Relaxed structures: BeTi on amorphous Al2O3

The learned potential PET-MAD made the oxide and the electrode by melting and quenching. DFT then relaxed the atoms toward forces of 0.1 eV/Å.

A periodic stack of oxide and electrode (Al58Be47O87Ti47), relaxed in r2SCAN:
239
Lattice="10.5 0 0 0 10.5 0 0 0 26.745" pbc="T T T"
O 9.789 10.214 0.025
O 7.263 8.506 0.065
Al 9.688 3.403 0.504
O 1.675 6.019 0.545
O 6.706 5.851 0.651
Al 0.023 6.428 0.737
O 4.12 1.624 1.212
O 0.983 3.273 1.196
O 3.804 4.596 1.241
O 8.833 1.965 1.266
O 2.611 9.622 1.331
O 9.655 5.006 1.448
Al 7.038 1.766 1.492
O 6.251 3.391 1.464
O 6.353 0.135 1.55
Al 9.69 0.441 1.669
Al 4.597 10.285 1.667
Al 7.009 8.993 1.805
O 0.117 7.844 1.88
Al 4.587 3.193 2.035
Al 2.547 5.594 1.982
O 5.223 8.566 2.076
O 0.675 1.059 2.334
Al 6.783 5.929 2.43
Al 1.708 8.442 2.377
O 8.693 9.671 2.449
O 7.618 7.475 2.64
O 2.874 7.204 2.748
Al 2.235 0.488 3.002
Al 1.066 2.982 2.954
Al 9.246 7.991 3.141
Al 9.382 4.789 3.224
O 3.993 0.128 3.299
O 7.655 4.647 3.301
O 7.158 1.827 3.366
O 1.847 4.783 3.408
O 5.295 6.025 3.351
Al 4.499 7.599 3.418
O 5.012 3.399 3.73
O 1.414 9.544 3.749
O 2.355 2.107 3.764
O 9.771 6.343 3.807
O 10.13 3.366 3.961
Al 6.813 3.39 4.279
O 9.559 0.747 4.806
Al 7.781 0.957 4.77
Al 4.695 4.851 4.791
O 9.586 8.477 4.863
O 4.704 8.618 4.858
Al 4.755 10.377 4.883
Al 0.142 9.858 5.028
Al 2.197 5.415 5.152
O 3.742 6.345 5.274
O 6.404 0.154 5.51
Al 2.68 2.352 5.509
Al 9.873 6.812 5.519
Al 9.848 2.394 5.636
O 7.968 2.611 5.575
O 3.225 4.007 5.578
O 6.206 4.517 5.612
O 3.52 0.785 5.805
O 1.047 6.478 5.917
O 1.046 2.423 6.178
O 8.802 5.65 6.25
Al 4.505 7.614 6.375
O 1.052 9.965 6.472
O 6.166 7.023 6.681
Al 7.075 5.492 6.844
O 3.149 8.572 7.093
Al 2.681 10.404 7.164
Be 9.329 5.049 7.638
Ti 6.753 10.422 7.639
Ti 7.686 2.556 7.663
Ti 1.593 7.38 7.78
Be 0.467 9.968 7.95
Be 9.139 0.702 8.217
Ti 0.684 2.418 8.211
Be 8.89 8.922 8.276
Ti 6.476 7.821 8.471
Be 4.989 1.585 8.777
Be 2.993 5.57 8.814
Be 7.467 4.663 8.997
Ti 3.93 8.909 9.033
Be 9.345 3.76 9.193
Ti 4.948 4.057 9.215
Ti 2.557 0.826 9.649
Be 2.569 3.507 9.671
Ti 0.713 5.333 9.672
Be 4.559 6.676 9.725
Ti 8.672 6.75 9.74
Be 0.163 0.459 9.793
Be 5.714 0.075 9.965
Be 2.438 7.144 10.038
Ti 0.249 8.377 9.975
Be 9.226 1.906 10.082
Ti 6.853 2.478 10.247
Ti 8.171 10.164 10.269
Ti 6.401 5.769 11.04
Ti 0.835 2.55 11.117
Ti 6.179 8.461 11.24
Be 4.227 10.144 11.219
Ti 4.217 2.231 11.364
Ti 3.642 5.028 11.425
Ti 8.934 4.388 11.564
Be 10.189 6.502 11.637
Be 3.835 7.683 11.565
Ti 2.066 9.383 11.599
Be 9.136 8.305 11.79
Be 1.235 4.744 11.943
Be 1.784 6.772 11.951
Be 8.607 2.001 12.177
Ti 10.239 0.098 12.3
Ti 6.391 0.764 12.396
Be 2.284 1.128 12.717
Be 7.955 9.568 12.741
Ti 6.304 3.817 12.752
Be 0.482 8.031 13.102
Be 2.341 3.35 13.172
Ti 7.947 6.508 13.209
Ti 5.059 6.625 13.493
Be 2.47 5.613 13.637
Ti 4.292 9.834 13.602
Be 2.729 7.769 13.664
Be 6.44 8.615 13.671
Be 8.529 0.711 13.912
Ti 0.013 2.364 13.946
Ti 0.034 5.407 13.861
Be 4.062 4.339 14.041
Ti 4.769 2.027 14.308
Be 8.419 4.201 14.254
Be 7.39 2.35 14.581
Ti 9.078 8.624 14.588
Ti 1.84 9.971 14.687
Be 2.437 1.889 14.841
Be 10.097 0.22 15.057
Ti 6.654 10.387 15.303
Be 3.531 5.862 15.438
Ti 6.112 5.041 15.474
Be 6.839 7.67 15.47
Ti 1.087 7.338 15.625
Ti 1.671 4.124 15.665
Ti 4.278 8.174 15.821
Be 9.849 3.662 15.871
Ti 8.858 6.124 16.008
Ti 4.068 0.372 16.422
Be 7.894 3.68 16.439
Be 6.211 2.337 16.483
Ti 8.687 1.329 16.588
Ti 4.063 3.586 16.632
Be 0.155 9.501 16.634
Ti 0.924 1.491 16.718
Be 2.148 9.301 17.07
Ti 8.433 8.67 17.172
Be 0.343 5.432 17.285
Be 5.932 9.127 17.349
Be 2.474 6.021 17.351
Be 4.611 5.953 17.363
Be 6.394 7.053 17.553
Be 1.748 3.709 18.067
Ti 9.713 3.474 18.241
Ti 6.439 4.531 18.262
Ti 0.84 7.566 18.477
Ti 3.696 8.116 18.473
Ti 8.578 6.36 18.571
Al 3.489 4.878 19.231
O 2.312 3.503 19.528
O 8.723 7.681 20.166
O 10.127 3.349 20.302
O 6.651 4.78 20.305
Al 8.371 4.255 20.366
O 3.561 8.908 20.369
O 0.948 7.336 20.51
O 6.358 9.935 20.493
O 7.863 2.481 20.581
Al 7.145 8.346 20.616
Al 1.39 2.892 20.907
O 3.814 5.322 20.945
Al 6.896 1.086 20.953
O 0.436 1.202 21.065
Al 4.66 10.104 21.096
Al 5.498 5.725 21.156
O 5.197 1.42 21.279
O 5.8 7.431 21.282
Al 9.378 1.915 21.407
Al 9.905 7.074 21.354
Al 2.361 8.015 21.378
O 9.217 5.433 21.556
O 8.298 0.549 22.021
O 2.501 1.848 22.071
O 1.462 4.351 22.16
Al 1.395 0.503 22.334
O 1.463 9.25 22.252
O 7.649 8.422 22.453
Al 10.292 4.521 22.64
Al 4.152 1.883 22.67
Al 3.03 5.095 22.678
O 2.923 6.997 22.709
O 4.038 10.313 22.748
O 9.678 2.895 22.872
O 4.247 3.66 22.941
O 5.898 5.641 22.921
O 10.27 7.326 23.144
Al 6.332 7.376 23.145
Al 8.132 9.874 23.324
O 7.122 3.098 23.848
Al 5.71 4.14 23.789
Al 0.63 8.873 23.805
O 0.581 0.253 23.896
O 5.006 8.214 24.079
O 9.6 4.964 24.216
O 6.686 10.314 24.219
O 4.926 1.555 24.313
Al 4.924 10.025 24.253
Al 8.903 3.229 24.504
O 3.02 5.466 24.534
Al 9.143 6.633 24.456
Al 3.438 7.251 24.501
O 9.287 9.135 24.48
Al 6.874 1.529 24.73
O 7.353 6.904 24.678
O 8.666 1.374 24.826
O 2.061 8.56 25.04
Al 10.305 0.879 25.377
O 5.449 4.401 25.521
O 0.045 2.738 25.703
O 3.228 3.081 25.938
O 4.175 10.326 25.958
Al 4.495 1.741 26.11
Al 3.79 4.952 26.076
O 4.46 6.79 26.075
O 9.685 7.177 26.112
O 1.567 0.819 26.183
O 8.324 3.844 26.168
Al 6.252 7.09 26.161
Al 8.894 8.808 26.175
Al 2.484 9.835 26.266
O 6.314 1.859 26.371
Al 1.672 2.55 26.48
Al 6.714 4.181 26.711

A periodic stack of oxide and electrode (Al58Be47O87Ti47), relaxed in r2SCAN:
239
Lattice="10.5 0 0 0 10.5 0 0 0 27.1186" pbc="T T T"
O 6.096 3.612 0.12
Al 2.817 5.936 0.153
O 6.47 6.061 0.243
O 9.008 4.733 0.307
Al 0.306 0.668 0.394
Al 5.646 1.93 0.451
O 2.958 4.236 0.531
O 3.891 1.493 0.63
O 1.638 9.973 0.732
Al 3.459 10.233 0.787
Al 1.059 7.961 0.947
Al 2.596 2.674 0.981
Al 7.329 4.699 0.996
O 1.046 6.114 0.984
Al 5.715 7.608 0.965
O 9.716 8.137 1.007
O 4.105 6.757 1.301
Al 10.112 5.371 1.605
O 4.872 9.498 1.574
O 7.952 9.762 1.94
O 10.262 1.311 2.005
O 6.155 1.48 2.083
O 6.734 7.608 2.375
O 2.013 8.017 2.512
Al 6.26 10.19 2.501
O 7.352 4.097 2.621
Al 8.655 8.007 2.638
O 2.242 2.491 2.738
O 8.962 6.18 2.696
O 0.195 4.231 2.824
Al 9.132 0.222 2.882
Al 3.357 6.849 2.922
Al 0.458 2.529 3.159
O 10.122 9.33 3.323
Al 6.699 2.609 3.417
O 2.739 5.302 3.502
O 7.992 1.209 3.776
Al 3.167 3.62 3.912
Al 1.041 8.517 3.906
O 4.885 3.025 4.109
Al 8.096 5.054 4.121
O 4.452 7.577 4.145
Al 6.337 7.701 4.098
O 6.021 9.628 4.162
Al 0.852 5.19 4.341
O 8.149 8.113 4.355
O 10.151 2.152 4.698
O 0.863 6.942 4.709
O 6.742 6.075 4.862
O 7.462 3.412 4.973
O 1.746 3.701 5.095
O 9.639 5.019 5.112
O 2.084 9.133 5.138
Al 8.382 1.83 5.452
Al 3.649 8.438 5.496
Al 5.53 2.89 5.836
Al 6.064 10.251 5.84
O 6.577 1.406 5.901
Al 8.61 8.175 6.02
Al 0.68 2.639 6.092
O 4.359 9.877 6.294
O 1.433 1.06 6.411
O 10.222 8.8 6.405
O 5.343 4.514 6.504
O 3.033 7.189 6.547
Al 1.258 7.633 6.461
O 7.224 9.135 6.545
O 4.148 2.113 6.699
Al 6.543 5.901 6.728
Al 3.11 0.664 6.939
O 9.187 0.97 6.874
Al 9.635 5.258 6.919
O 8.331 6.607 6.882
Al 0.209 10.441 7.205
O 10.276 3.555 7.304
O 0.633 6.163 7.252
Be 4.548 4.758 7.784
Be 3.484 7.08 8.026
Ti 6.914 8.704 8.428
Be 10.298 8.557 8.571
Ti 4.397 2.088 8.718
Be 5.54 6.736 8.839
Be 1.931 8.858 8.819
Ti 8.739 0.869 8.895
Ti 4.292 9.723 8.96
Be 6.363 4.606 9.08
Ti 9.515 3.723 9.183
Ti 0.545 6.217 9.22
Be 6.407 0.304 9.338
Be 2.232 1.057 9.256
Ti 8.204 6.329 9.251
Ti 2.36 3.853 9.475
Be 4.174 5.403 9.585
Be 0.464 10.275 9.663
Be 6.714 2.364 9.81
Ti 8.775 8.928 10.32
Be 5.046 3.72 10.479
Ti 3.442 7.537 10.501
Be 0.875 8.35 10.539
Be 5.087 0.83 10.779
Be 7.375 4.132 10.792
Ti 0.457 1.937 10.964
Ti 5.975 8.759 11.048
Be 8.411 2.349 11.088
Ti 2.645 9.998 11.164
Be 7.189 0.435 11.345
Be 1.04 4.341 11.408
Ti 5.934 5.981 11.35
Ti 3.163 2.248 11.474
Be 1.398 6.559 11.493
Ti 9.336 5.293 11.716
Be 0.165 9.792 11.923
Be 9.186 0.691 12.004
Ti 3.385 5.048 12.122
Be 10.12 7.702 12.085
Be 7.883 7.305 12.272
Ti 6.016 2.524 12.422
Be 8.479 9.359 12.565
Be 7.298 4.592 12.894
Ti 4.612 10.421 13.015
Ti 4.431 7.424 13.208
Ti 9.438 2.874 13.341
Ti 1.7 0.819 13.396
Ti 1.786 8.447 13.413
Be 7.582 0.84 13.507
Ti 1.641 3.465 13.687
Ti 0.827 5.962 13.675
Be 3.939 2.304 13.915
Be 9.161 7.729 13.929
Be 6.813 6.484 13.971
Ti 6.69 8.966 14.122
Ti 5.135 4.624 14.372
Ti 9.678 10.214 14.433
Be 7.238 3.259 14.494
Ti 8.9 5.353 14.594
Ti 5.619 0.93 15.283
Be 8.275 1.63 15.369
Ti 2.951 6.337 15.392
Be 3.074 1.011 15.477
Ti 3.789 9.117 15.462
Be 1.408 9.989 15.551
Be 5.545 6.982 15.705
Ti 0.374 1.927 15.901
Ti 0.347 7.516 15.89
Ti 3.032 3.395 16.014
Be 8.629 3.541 16.131
Ti 0.654 4.651 16.213
Be 6.943 5.258 16.191
Be 7.642 10.316 16.215
Ti 8.232 7.73 16.289
Ti 6.057 2.945 16.628
Be 5.982 8.983 16.794
Ti 10.058 10.03 17.129
Be 2.126 0.502 17.349
Be 4.21 7.474 17.344
Be 1.999 8.622 17.273
Ti 4.615 5.019 17.38
Be 4.064 1.596 17.537
Ti 9.186 5.281 17.761
Ti 8.291 1.757 17.853
Be 6.119 0.587 17.952
Be 7.717 9.545 18.138
Be 6.97 4.399 18.245
Ti 6.659 6.89 18.236
Ti 1.475 2.862 18.335
Ti 1.935 5.954 18.286
Ti 4.066 9.664 18.339
Ti 9.978 7.653 18.525
Be 5.85 2.636 19.05
Al 10.239 0.738 19.575
O 0.367 2.401 19.966
O 2.116 5.205 20.15
O 6.54 7.434 20.123
O 3.586 8.85 20.057
Be 7.407 0.569 20.222
Al 6.055 4.989 20.357
O 0.463 9.785 20.413
O 5.607 3.183 20.502
Al 0.611 6.271 20.61
Al 4.861 7.709 20.652
O 9.527 7.484 20.769
Al 2.018 9.091 20.801
O 8.876 0.481 20.956
O 4.584 5.918 21
Al 7.83 7.124 21.262
Al 9.505 9.263 21.43
Al 0.438 3.229 21.534
Al 3.241 4.743 21.514
O 6.644 0.772 21.644
O 1.657 7.511 21.553
O 2.163 3.226 21.92
O 0.092 5.021 21.933
O 7.21 5.559 21.875
O 5.234 8.865 21.978
Al 5.596 2.297 22.069
O 7.927 8.643 22.202
O 2.415 10.045 22.3
Al 8.337 1.592 22.523
O 9.866 2.407 22.606
O 4.443 3.707 22.663
O 4.328 1.17 22.829
Al 6.723 9.787 22.806
O 7.121 2.924 22.858
O 10.276 9.522 23.007
Al 4.112 9.785 22.999
O 2.91 5.608 23.13
Al 3.108 2.405 23.181
Al 2.169 7.156 23.177
Al 7.233 4.601 23.384
Al 1.164 0.003 23.473
Al 10.397 5.286 23.673
O 7.963 0.445 23.884
O 0.558 6.925 23.982
O 3.243 8.317 23.962
O 1.66 1.558 24.054
Al 4.069 4.756 24.199
O 5.576 9.761 24.18
O 8.724 5.054 24.285
Al 10.245 8.47 24.457
O 5.904 4.846 24.557
O 3.177 3.308 24.789
O 1.131 9.54 25.02
O 0.454 4.199 25.055
Al 1.571 2.83 25.315
O 8.926 8.23 25.452
Al 2.636 8.78 25.539
Al 8.106 1.02 25.566
O 8.633 2.6 25.732
Al 9.28 4.133 25.753
O 3.957 5.707 25.811
Al 5.673 9.802 25.893
Al 5.524 5.059 26.278
O 3.927 9.722 26.259
O 6.432 0.863 26.358
O 9.267 0.117 26.698
O 2.17 7.587 26.672
O 1.27 2.094 26.935
O 6.646 8.677 26.862
Al 8.535 8.911 26.989

A periodic stack of oxide and electrode (Al58Be47O87Ti47), relaxed in r2SCAN:
239
Lattice="10.5 0 0 0 10.5 0 0 0 26.7761" pbc="T T T"
O 2.777 10.421 0.013
O 4.013 5.029 0.138
O 4.76 2.138 0.193
O 10.176 7.068 0.215
Al 5.852 8.263 0.423
O 6.874 3.967 0.488
O 5.851 9.986 0.459
Al 5.185 3.835 0.711
O 0.31 1.366 0.757
Al 0.672 3.119 0.863
Al 2.391 5.18 0.928
O 7.53 7.788 0.918
O 4.359 7.723 1.204
Al 5.642 0.963 1.263
O 0.37 9.295 1.386
Al 7.923 3.274 1.642
O 2.259 3.465 1.679
O 9.694 3.651 1.725
O 7.278 1.58 1.864
Al 0.231 7.531 1.975
O 1.576 6.265 2.095
Al 0.593 0.35 2.222
O 4.896 3.813 2.533
O 9.249 6.574 2.639
O 4.57 1.168 2.69
Al 3.38 2.64 2.815
Al 7.636 7.456 2.756
O 2.108 0.83 2.878
O 6.049 6.497 2.869
Al 4.443 7.343 2.916
Al 7.933 0.5 3.101
Al 9.529 4.854 3.126
O 7.405 9.307 3.147
O 7.784 4.257 3.153
O 9.693 0.6 3.252
Al 6.097 4.801 3.48
Al 3.506 10.486 3.483
O 0.729 7.849 3.796
O 4.093 8.856 3.81
Al 1.663 6.223 3.945
O 3.52 6.163 3.913
O 0.558 4.719 4.084
O 2.793 3.001 4.469
O 7.635 7.365 4.653
O 7.725 1.03 4.787
Al 7.383 9.088 4.965
Al 9.602 0.762 5.103
O 3.536 0.339 5.221
O 6.215 4.934 5.247
Al 0.1 8.761 5.171
O 10.043 2.456 5.398
Al 1.154 3.283 5.359
O 0.739 10.401 5.418
O 9.01 9.513 5.45
Al 4.309 9.195 5.748
Al 3.553 2.019 5.791
Al 3.702 6.087 5.759
Al 7.519 6.051 5.775
O 1.899 6.274 5.792
O 6.028 9.832 5.794
O 5.239 2.257 6.033
O 9.069 5.227 5.964
O 4.733 7.471 6.117
Al 6.678 1.131 6.32
O 2.005 2.065 6.64
O 7.509 3 6.649
Al 0.144 5.94 6.621
O 0.049 7.764 6.586
Al 5.808 3.835 6.739
O 4.089 4.617 6.665
Al 1.825 0.183 6.801
Al 9.283 3.472 6.768
O 0.642 4.193 6.83
O 2.794 9.078 6.845
O 7.128 6.649 7.341
Ti 1.904 7.412 7.841
Ti 5.426 7.398 8.073
Ti 9.729 8.718 8.257
Be 0.992 4.627 8.386
Ti 3.804 5.034 8.596
Ti 7.549 2.499 8.658
Be 9.552 1.155 8.825
Ti 4.831 1.427 8.846
Ti 2.129 1.923 8.852
Ti 7.849 5.798 8.942
Ti 3.12 9.692 8.865
Be 10.496 6.39 9.008
Be 0.744 10.438 9.079
Ti 6.985 10.371 9.1
Be 9.68 3.369 9.309
Be 5.834 3.974 9.418
Be 3.558 7.381 9.745
Be 1.9 5.874 9.958
Be 7.047 7.995 10.037
Be 5.137 8.974 10.044
Be 5.626 6.043 10.137
Be 9.119 7.486 10.232
Ti 1.077 8.251 10.293
Be 1.315 3.813 10.403
Be 0.22 1.889 10.532
Be 7.588 4.077 10.632
Ti 3.83 3.195 10.736
Ti 9.307 9.912 10.692
Be 1.491 0.164 11.014
Ti 9.82 5.212 11.023
Ti 6.126 1.81 11.192
Be 3.76 5.867 11.189
Ti 4 0.327 11.275
Ti 8.454 1.957 11.436
Be 5.356 7.507 11.705
Be 1.931 2.243 11.962
Ti 7.721 6.537 11.986
Ti 6.916 9.377 12.145
Ti 5.693 4.544 12.234
Be 10.236 7.416 12.18
Ti 2.961 8.434 12.191
Be 10.482 3.344 12.463
Ti 1.632 5.571 12.467
Be 0.086 1.187 12.64
Be 0.404 9.487 12.606
Be 8.298 4.118 12.708
Be 2.073 0.33 13.076
Be 3.334 3.993 13.126
Be 8.815 0.083 13.19
Be 6.819 2.817 13.422
Be 6.767 0.858 13.567
Ti 4.323 1.796 13.627
Ti 4.236 6.428 13.563
Be 9.095 8.485 13.605
Ti 4.89 9.4 13.932
Ti 9.756 5.702 13.985
Ti 1.168 7.825 14.313
Ti 6.823 7.431 14.358
Ti 8.975 2.331 14.482
Ti 1.518 2.624 14.535
Ti 7.148 4.762 14.918
Be 1.982 5.497 14.935
Ti 10.424 10.451 15.042
Ti 4.21 4.497 15.389
Ti 7.583 9.913 15.432
Ti 2.534 10.35 15.369
Ti 6.162 2.263 15.723
Ti 3.59 7.656 15.73
Be 9.502 7.906 15.717
Be 10.045 4.072 15.967
Be 5.008 0.11 16.054
Be 5.822 6.338 16.348
Be 0.399 6.097 16.359
Be 8.802 5.707 16.484
Be 1.607 4.074 16.61
Be 8.481 1.37 16.728
Ti 3.373 2.135 16.682
Be 5.742 8.648 16.711
Be 7.626 7.581 16.806
Ti 0.423 1.952 16.988
Be 8.098 3.577 16.983
Be 2.551 5.912 17.21
Ti 1.347 8.233 17.242
Be 3.763 9.479 17.392
Ti 9.358 9.707 17.604
Be 1.83 0.018 17.721
Ti 5.273 4.128 17.708
Ti 6.527 0.691 17.947
Be 9.444 7.122 17.891
Ti 4.628 6.957 18.298
Be 2.522 4.223 18.525
Ti 10.343 4.531 18.454
Ti 7.37 5.738 18.585
Ti 7.411 8.476 19.13
Al 7.819 3.179 19.298
O 6.561 1.892 19.63
O 9.493 2.945 19.85
Al 1.402 9.433 19.823
O 1.746 4.663 19.947
Al 2.466 6.396 20.01
O 3.994 7.425 20.076
Al 9.824 7.107 20.208
O 1.134 7.645 20.223
O 7.43 4.815 20.293
O 5.992 9.621 20.326
O 2.988 9.993 20.709
O 1.279 2.081 20.834
O 8.591 8.33 20.782
O 0.143 10.354 20.797
Al 6.641 0.674 20.904
Al 4.432 8.928 20.892
Al 10.063 1.686 20.968
O 3.58 2.492 21.27
Al 2.113 3.564 21.281
O 8.339 0.734 21.374
Al 2.551 1.009 21.468
Al 9.217 9.712 21.598
O 5.023 4.746 21.747
O 2.655 6.139 21.895
O 10.07 6.448 21.942
Al 5.097 2.962 21.97
Al 6.879 4.911 21.998
O 5.508 1.012 22.219
O 6.9 3.077 22.171
Al 4.389 6.25 22.574
Al 1.213 6.909 22.618
O 4.531 8.283 22.579
O 9.989 2.311 22.767
O 6.336 6.388 22.947
O 1.383 8.554 22.881
O 1.897 0.691 23.088
O 1.923 3.6 23.078
Al 8.341 2.767 23.159
O 8.384 4.595 23.309
O 9.427 9.69 23.343
Al 9.382 6.005 23.529
O 4.824 2.981 23.817
Al 0.768 9.863 23.801
Al 5.76 1.485 23.905
Al 1.075 2.093 23.86
Al 4.813 9.252 24.058
O 7.533 1.409 24.242
Al 3.299 3.806 24.223
O 0.521 6.107 24.205
O 6.674 9.124 24.214
O 3.825 5.558 24.253
Al 6.813 7.303 24.337
Al 8.179 10.206 24.493
O 4.616 0.411 24.689
O 8.5 7.065 24.779
O 0.194 0.923 24.91
O 2.524 2.505 25.23
O 3.851 8.323 25.183
O 0.979 9.101 25.458
Al 4.078 6.53 25.773
O 5.843 7.039 25.791
Al 3.547 1.211 25.94
Al 0.76 6.211 25.916
O 8.907 9.676 26.046
Al 2.526 8.78 26.238
O 2.334 6.862 26.423
Al 8.77 7.914 26.421
Al 0.124 10.407 26.39
O 1.016 4.59 26.62

A periodic stack of oxide and electrode (Al58Be47O87Ti47), relaxed in r2SCAN:
239
Lattice="10.5 0 0 0 10.5 0 0 0 27.4295" pbc="T T T"
O 4.645 2.813 0.099
Al 3.765 1.286 0.153
O 5.721 7.498 0.256
Al 2.163 5.456 0.43
Al 4.531 8.839 0.531
O 5.177 10.476 0.473
Al 9.314 5.385 0.642
Al 9.976 9.767 0.581
Al 6.23 3.205 0.746
O 8.696 3.677 0.792
O 1.331 9.716 0.764
Al 6.891 0.054 0.92
O 0.504 5.127 0.925
O 9.929 0.966 1.063
O 7.182 1.768 1.092
O 2.341 7.14 1.052
O 8.214 6.607 1.229
Al 1.311 0.943 1.483
Al 6.486 6.382 1.468
O 5.744 4.752 1.65
Al 8.95 2.216 1.921
O 2.65 4.532 1.92
O 9.719 8.663 1.897
O 3.122 1.257 1.957
O 4.143 8.844 2.282
O 6.974 9.547 2.423
Al 0.901 4.396 2.649
Al 3.002 7.532 2.648
Al 8.21 8.11 2.648
O 0.44 2.592 2.671
Al 4.204 4.732 2.706
O 6.714 7.134 3.052
O 0.856 0.058 3.226
O 9.902 4.977 3.344
O 4.209 6.399 3.312
Al 0.248 8.922 3.304
Al 5.41 9.56 3.363
Al 3.763 1.769 3.51
O 8.197 1.982 3.489
O 5.274 0.786 3.724
O 1.62 7.808 3.746
O 4.49 3.407 3.821
Al 0.605 1.517 4.167
O 9.261 8.377 4.17
O 1.893 5.032 4.379
Al 6.904 1.393 4.498
O 2.31 2.048 4.549
Al 5.738 6.933 4.493
O 5.147 8.605 4.876
Al 9.726 4.809 5.067
Al 1.564 6.619 5.152
Al 2.092 3.604 5.433
O 5.641 5.456 5.376
O 7.456 0.006 5.451
O 10.208 0.981 5.606
Al 5.087 3.817 5.588
O 6.169 2.423 5.743
O 0.328 3.475 5.7
O 10.376 6.451 5.68
O 7.287 7.289 5.667
Al 9.048 7.625 5.74
O 8.238 4.696 5.86
O 3.502 3.817 6.396
O 2.664 7.229 6.382
Al 8.866 0.235 6.578
Al 7.02 5.642 6.626
Ti 3.976 8.709 6.661
Ti 6.689 9.049 6.662
O 8.939 8.941 6.919
Al 10.399 2.239 6.956
Be 4.636 0.27 7.529
O 5.782 4.109 7.48
Al 6.273 2.248 7.605
O 1.491 1.887 7.661
Al 2.267 0.313 8.102
O 9.564 3.152 8.215
Ti 3.783 4.353 8.324
Ti 2.676 7 8.404
Be 6.235 4.82 8.823
Be 7.666 6.507 8.797
Be 1.253 5.041 8.887
Ti 8.724 9.083 8.952
Ti 8.722 1.559 9.1
Ti 6.258 0.095 9.227
Be 4.247 1.622 9.241
Ti 5.666 7.89 9.175
Be 3.714 9.349 9.173
Ti 8.991 4.521 9.387
Be 1.481 9.007 9.44
Ti 1.764 2.683 9.48
Ti 0.182 6.857 9.931
Be 6.743 2.801 10.084
Be 4.364 6.025 10.193
Ti 0.139 0.141 10.634
Be 2.452 5.245 10.559
Be 8.283 7.114 10.623
Ti 4.225 3.44 10.889
Be 0.44 4.536 10.96
Be 4.848 9.505 11.043
Ti 2.865 0.616 11.095
Ti 6.628 5.339 11.053
Be 10.295 2.527 11.189
Ti 2.828 7.99 11.18
Be 5.413 1.138 11.373
Ti 7.267 9.231 11.414
Be 8.332 3.506 11.497
Ti 8.363 1.14 11.873
Ti 10.241 8.261 11.913
Be 6.311 2.922 12.116
Be 5.346 7.497 12.098
Be 1.224 6.172 12.177
Ti 2.001 3.201 12.447
Ti 9.242 5.611 12.539
Be 7.432 7.136 12.654
Ti 3.71 5.548 12.785
Be 1.558 9.702 12.79
Be 0.246 0.947 13.085
Ti 4.042 9.662 13.419
Be 7.697 3.116 13.515
Ti 4.38 2.527 13.61
Ti 10.098 3.35 13.603
Be 2.292 7.537 13.611
Ti 6.425 0.741 13.653
Ti 6.261 5.168 13.672
Be 6.555 8.65 13.777
Ti 9.142 9.584 13.862
Be 2.255 0.983 14.03
Be 1.456 5.222 14.051
Be 0.256 7.12 14.162
Be 8.642 1.433 14.46
Be 8.252 4.657 14.994
Ti 8.216 7.173 15.074
Ti 4.813 7.363 15.057
Ti 1.51 9.371 15.215
Be 0.102 1.206 15.305
Ti 4.169 4.668 15.341
Be 10.22 5.281 15.33
Ti 1.799 3.1 15.378
Ti 6.6 2.861 15.742
Ti 4.327 0.754 15.76
Ti 7.025 9.883 15.916
Be 9.527 3.195 16.049
Ti 2.286 6.6 16.056
Be 6.484 5.489 16.194
Be 8.51 1.297 16.568
Ti 10.317 7.493 16.616
Be 9.741 10.054 16.558
Be 1.815 0.848 16.672
Be 6.515 7.525 16.922
Be 4.189 2.869 17.026
Be 0.584 4.526 17.199
Ti 3.67 8.908 17.16
Be 2.716 4.6 17.329
Be 8.286 8.521 17.518
Ti 8.689 5.398 17.584
Ti 4.532 6.182 17.696
Be 2.271 2.697 17.779
Ti 5.928 1.305 17.905
Be 8.082 2.848 17.908
Be 5.985 4.009 17.884
Ti 0.013 1.965 18.06
Be 6.109 9.315 18.133
Ti 1.058 9.188 18.181
Ti 8.361 0.235 18.701
Ti 3.124 0.657 18.714
Ti 1.484 6.303 18.7
Be 3.988 3.731 18.948
Al 9.277 7.569 19.448
O 8.995 5.82 19.55
Al 10.033 4.376 19.828
O 0.558 8.054 19.932
O 0.315 2.6 20.177
O 1.113 5.217 20.333
Al 2.144 2.753 20.547
O 3.687 3.694 20.504
O 8.897 0.478 20.644
O 2.651 0.994 20.641
Al 4.959 4.87 20.904
O 6.512 5.769 21
O 8.424 8.042 21.069
Al 9.434 2.075 21.186
O 8.816 3.745 21.213
Al 1.189 8.296 21.569
O 3.804 6.104 21.704
O 2.824 8.969 21.736
Al 8.899 9.603 21.738
Al 2.115 5.343 21.846
Al 7.452 4.565 21.942
Al 7.139 7.131 21.911
Al 3.34 0.262 22.088
O 1.812 3.584 22.196
O 5.971 3.639 22.259
O 0.041 9.369 22.445
O 1.279 6.796 22.501
Al 4.021 7.773 22.505
O 5.821 8.111 22.523
O 3.696 1.877 22.863
O 9.544 1.853 22.96
O 7.749 9.979 22.977
O 7.873 5.91 23.115
O 4.372 10.03 23.323
Al 5.308 2.439 23.441
Al 6.095 9.715 23.575
Al 2.76 3.288 23.72
O 6.522 1.277 24.008
O 2.478 5.148 24.018
Al 8.316 1.015 24.086
Al 10.284 3.07 24.131
O 10.224 4.856 24.099
Al 0.951 6.213 24.23
O 3.496 7.739 24.202
Al 0.13 9.216 24.253
O 10.1 7.469 24.352
O 1.401 2.434 24.618
O 4.381 3.393 24.629
Al 8.858 6.157 24.642
O 1.63 9.961 24.818
O 9.245 10.157 24.918
Al 3.767 9.449 25.041
O 8.916 2.514 25.224
Al 3.347 6.238 25.243
O 5.662 9.028 25.212
O 5.16 5.968 25.412
O 7.757 7.44 25.462
Al 1.956 1.051 25.629
O 3.671 0.652 25.802
O 1.665 6.761 25.9
Al 6.038 7.408 25.85
Al 8.692 8.824 26.007
Al 4.828 4.162 26.148
O 8.965 5.268 26.266
Al 8.322 3.63 26.428
O 6.601 3.878 26.545
O 3.33 5.009 26.66
O 10.317 8.572 26.674
O 3.371 8.661 26.666
Al 1.631 8.254 27.109
O 1.906 1.612 27.292
O 8.118 9.74 27.383
